Relaxed structures: R-3m Cs2O(0001) on P42/mnm SnO2(101)

7 cells of Cs2O(0001) on 4 of SnO2(101), with [1-540] along [1-2-1]; the film is strained by +4.3% and −0.2% in the plane and −2.8% along its normal. The learned potential PET-MAD placed the film on the substrate, for up to three pairs of terminations. DFT then relaxed up to 6 Å on each side of the interface, with the rest of the substrate held and the rest of the film rigid, and the same atoms of each slab alone.

The interface (42 Cs, 133 O and 56 Sn atoms), relaxed in r2SCAN+rVV10:
231
Lattice="9.5039 5.7317 0 -9.5039 5.7317 0 0 0 50.4" pbc="T T F"
O 0.876 0.989 7.401
O -3.257 3.851 7.4
O 1.494 3.852 7.4
O 6.246 3.852 7.4
O -3.876 6.72 7.401
O 0.876 6.72 7.401
O 5.628 6.72 7.401
O 1.494 9.583 7.4
Sn -2.557 2.227 8.273
Sn 2.195 2.227 8.273
Sn -4.57 5.092 8.274
Sn 0.182 5.092 8.274
Sn 4.934 5.092 8.274
Sn -2.557 7.959 8.273
Sn 2.195 7.959 8.273
Sn 0.182 10.824 8.274
O -0.911 3.379 8.974
O 3.84 3.379 8.974
O -6.218 6.245 8.972
O -1.466 6.245 8.972
O 3.286 6.245 8.972
O 8.038 6.245 8.972
O -0.912 9.11 8.974
O 3.84 9.11 8.974
O -3.297 2.027 10.155
O 1.455 2.027 10.155
O -3.832 4.892 10.156
O 0.92 4.892 10.156
O 5.672 4.892 10.156
O -3.297 7.759 10.155
O 1.455 7.759 10.155
O 0.92 10.623 10.156
Sn -4.784 3.222 10.881
Sn -0.032 3.222 10.881
Sn 4.72 3.222 10.881
Sn -7.097 6.088 10.881
Sn -2.345 6.088 10.881
Sn 2.407 6.088 10.881
Sn 7.159 6.088 10.881
Sn -0.032 8.953 10.881
O -0.927 1.568 11.702
O -6.204 4.433 11.7
O -1.452 4.433 11.7
O 3.3 4.433 11.7
O -5.679 7.3 11.702
O -0.927 7.3 11.702
O 3.825 7.299 11.702
O -1.452 10.165 11.7
O -3.828 3.098 12.729
O 0.924 3.098 12.729
O -8.052 5.964 12.729
O -3.299 5.964 12.729
O 1.452 5.964 12.729
O 6.204 5.964 12.729
O -3.828 8.829 12.729
O 0.924 8.829 12.729
Sn 0 1.436 13.541
Sn -7.128 4.302 13.541
Sn -2.376 4.302 13.541
Sn 2.376 4.302 13.541
Sn 7.128 4.302 13.541
Sn -4.752 7.168 13.541
Sn 0 7.168 13.541
Sn 4.752 7.168 13.541
O -1.452 2.64 14.353
O 3.3 2.64 14.353
O -5.675 5.506 14.353
O -0.924 5.506 14.353
O 3.828 5.506 14.353
O 8.58 5.506 14.353
O -1.452 8.372 14.353
O 3.299 8.372 14.353
O 0.924 1.306 15.386
O -3.3 4.172 15.386
O 1.452 4.172 15.386
O 6.204 4.172 15.386
O -3.828 7.037 15.386
O 0.924 7.037 15.386
O 5.675 7.037 15.386
O 1.452 9.903 15.386
Sn -2.376 2.51 16.198
Sn 2.376 2.51 16.198
Sn -4.752 5.376 16.198
Sn 0 5.376 16.198
Sn 4.752 5.376 16.198
Sn -2.376 8.242 16.198
Sn 2.376 8.242 16.198
Sn 0 11.107 16.198
O -5.676 3.714 17.01
O -0.924 3.714 17.01
O 3.828 3.714 17.01
O -6.204 6.58 17.01
O -1.452 6.58 17.01
O 3.3 6.58 17.01
O 8.052 6.58 17.01
O -0.923 9.446 17.01
O -3.299 2.38 18.043
O 1.452 2.38 18.043
O -8.58 5.246 18.043
O -3.828 5.246 18.043
O 0.923 5.246 18.043
O 5.676 5.246 18.043
O -3.3 8.111 18.043
O 1.452 8.111 18.043
Sn -4.752 3.584 18.855
Sn 0 3.584 18.855
Sn 4.752 3.584 18.855
Sn -7.128 6.45 18.855
Sn -2.376 6.45 18.855
Sn 2.376 6.45 18.855
Sn 7.128 6.45 18.855
Sn 0 9.316 18.855
O -0.924 1.922 19.667
O -6.204 4.788 19.667
O -1.452 4.788 19.667
O 3.3 4.788 19.667
O -5.676 7.654 19.667
O -0.923 7.654 19.667
O 3.828 7.654 19.667
O -1.452 10.52 19.667
O -3.827 3.452 20.702
O 0.922 3.452 20.702
O 5.672 3.454 20.703
O -8.051 6.32 20.704
O -3.301 6.318 20.702
O 1.451 6.317 20.701
O 6.204 6.318 20.702
O 0.924 9.186 20.704
Sn 0.028 1.79 21.506
Sn -7.157 4.656 21.509
Sn -2.406 4.656 21.509
Sn 2.343 4.654 21.509
Sn 7.097 4.654 21.507
Sn -4.723 7.521 21.508
Sn 0.032 7.521 21.509
Sn 4.782 7.522 21.506
O -1.423 3.007 22.285
O 3.32 3 22.277
O -5.704 5.873 22.284
O -0.953 5.872 22.282
O 3.799 5.871 22.273
O 8.555 5.87 22.273
O -1.433 8.729 22.269
O 3.327 8.735 22.278
O 0.911 1.635 23.429
O -3.289 4.504 23.427
O 1.448 4.493 23.426
O 6.215 4.5 23.426
O -3.841 7.367 23.431
O 0.919 7.363 23.428
O 5.666 7.366 23.426
O 1.477 10.24 23.432
Sn -2.216 2.782 24.127
Sn 2.537 2.773 24.123
Sn -4.919 5.648 24.13
Sn -0.172 5.642 24.126
Sn 4.586 5.646 24.114
Sn 9.34 5.651 24.117
Sn -2.209 8.505 24.118
Sn 2.546 8.51 24.125
O 3.811 4.063 25.045
O -0.906 9.775 25.026
O -1.451 1.186 25.075
O -5.659 4.042 25.07
O -0.954 4.066 25.095
O -6.194 6.925 25.098
O -1.435 6.929 25.083
O 3.315 6.923 25.075
Cs 1.305 6.477 27.644
Cs 5.287 7.339 27.623
Cs -0.108 2.403 27.659
Cs -6.871 4.958 27.747
Cs -2.733 5.681 27.655
Cs 4.029 3.148 27.836
Cs -1.441 9.78 27.907
O -2.356 3.218 29.258
O 1.718 4.057 29.341
O 3.07 8.096 29.291
O -0.985 7.246 29.436
O 5.767 4.858 29.487
O -9.159 5.651 29.521
O -5.064 6.426 29.505
Cs 2.127 1.612 30.741
Cs -4.606 3.984 30.686
Cs -0.553 4.819 30.691
Cs 3.49 5.693 30.712
Cs 7.551 6.562 30.723
Cs 0.857 8.898 30.73
Cs -3.254 8.086 30.772
Cs -2.33 3.154 33.942
Cs 1.743 3.973 33.942
Cs 5.816 4.791 33.942
Cs -9.118 5.61 33.942
Cs -5.045 6.429 33.942
Cs -0.972 7.248 33.942
Cs 3.101 8.067 33.942
O 2.2 1.518 35.419
O -4.589 3.974 35.419
O -0.516 4.793 35.419
O 3.557 5.612 35.419
O 7.63 6.43 35.419
O -3.231 8.068 35.419
O 0.842 8.887 35.419
Cs -0.07 2.337 36.903
Cs 4.003 3.156 36.903
Cs -6.859 4.793 36.903
Cs -2.785 5.612 36.903
Cs 1.288 6.431 36.903
Cs 5.361 7.25 36.903
Cs -1.428 9.706 36.903
Cs 2.233 1.464 40.118
Cs -4.556 3.92 40.118
Cs -0.483 4.739 40.118
Cs 3.591 5.558 40.118
Cs 7.664 6.377 40.118
Cs -3.198 8.014 40.118
Cs 0.875 8.833 40.118
O -0.04 2.277 41.544
O 4.034 3.096 41.544
O -6.828 4.734 41.544
O -2.755 5.552 41.544
O 1.318 6.371 41.544
O 5.391 7.19 41.544
O -1.397 9.646 41.544
Cs -2.291 3.092 43.069
Cs 1.782 3.91 43.069
Cs 5.855 4.729 43.069
Cs -9.079 5.548 43.069
Cs -5.006 6.367 43.069
Cs -0.933 7.186 43.069
Cs 3.14 8.004 43.069

The strained slab of R-3m Cs2O(0001) alone (42 Cs and 21 O atoms), relaxed in r2SCAN+rVV10:
63
Lattice="9.5039 5.7317 0 -9.5039 5.7317 0 0 0 28.8" pbc="T T F"
Cs -0.111 2.384 6.737
Cs 3.969 3.201 6.743
Cs -6.9 4.845 6.742
Cs -2.828 5.663 6.749
Cs 1.242 6.484 6.74
Cs 5.322 7.299 6.74
Cs -1.468 9.752 6.748
O -2.372 3.198 8.217
O 1.702 4.015 8.208
O 5.773 4.835 8.225
O -9.161 5.653 8.221
O -5.088 6.47 8.229
O -1.013 7.291 8.231
O 3.058 8.112 8.213
Cs 2.149 1.562 9.683
Cs -4.64 4.011 9.685
Cs -0.562 4.828 9.683
Cs 3.503 5.653 9.679
Cs 7.58 6.474 9.684
Cs -3.278 8.11 9.691
Cs 0.798 8.931 9.686
Cs -2.343 3.144 12.928
Cs 1.73 3.963 12.928
Cs 5.803 4.782 12.928
Cs -9.132 5.601 12.928
Cs -5.059 6.419 12.928
Cs -0.985 7.238 12.928
Cs 3.088 8.057 12.928
O 2.186 1.508 14.405
O -4.602 3.964 14.405
O -0.529 4.783 14.405
O 3.544 5.602 14.405
O 7.617 6.421 14.405
O -3.245 8.059 14.405
O 0.829 8.877 14.405
Cs -0.083 2.327 15.889
Cs 3.99 3.146 15.889
Cs -6.872 4.784 15.889
Cs -2.799 5.602 15.889
Cs 1.274 6.421 15.889
Cs 5.347 7.24 15.889
Cs -1.441 9.697 15.889
Cs 2.22 1.454 19.104
Cs -4.569 3.911 19.104
Cs -0.496 4.729 19.104
Cs 3.577 5.548 19.104
Cs 7.65 6.367 19.104
Cs -3.211 8.005 19.104
Cs 0.862 8.823 19.104
O -0.053 2.267 20.53
O 4.02 3.086 20.53
O -6.842 4.724 20.53
O -2.768 5.543 20.53
O 1.305 6.362 20.53
O 5.378 7.18 20.53
O -1.411 9.637 20.53
Cs -2.304 3.082 22.055
Cs 1.769 3.901 22.055
Cs 5.842 4.72 22.055
Cs -9.093 5.538 22.055
Cs -5.02 6.357 22.055
Cs -0.947 7.176 22.055
Cs 3.126 7.995 22.055
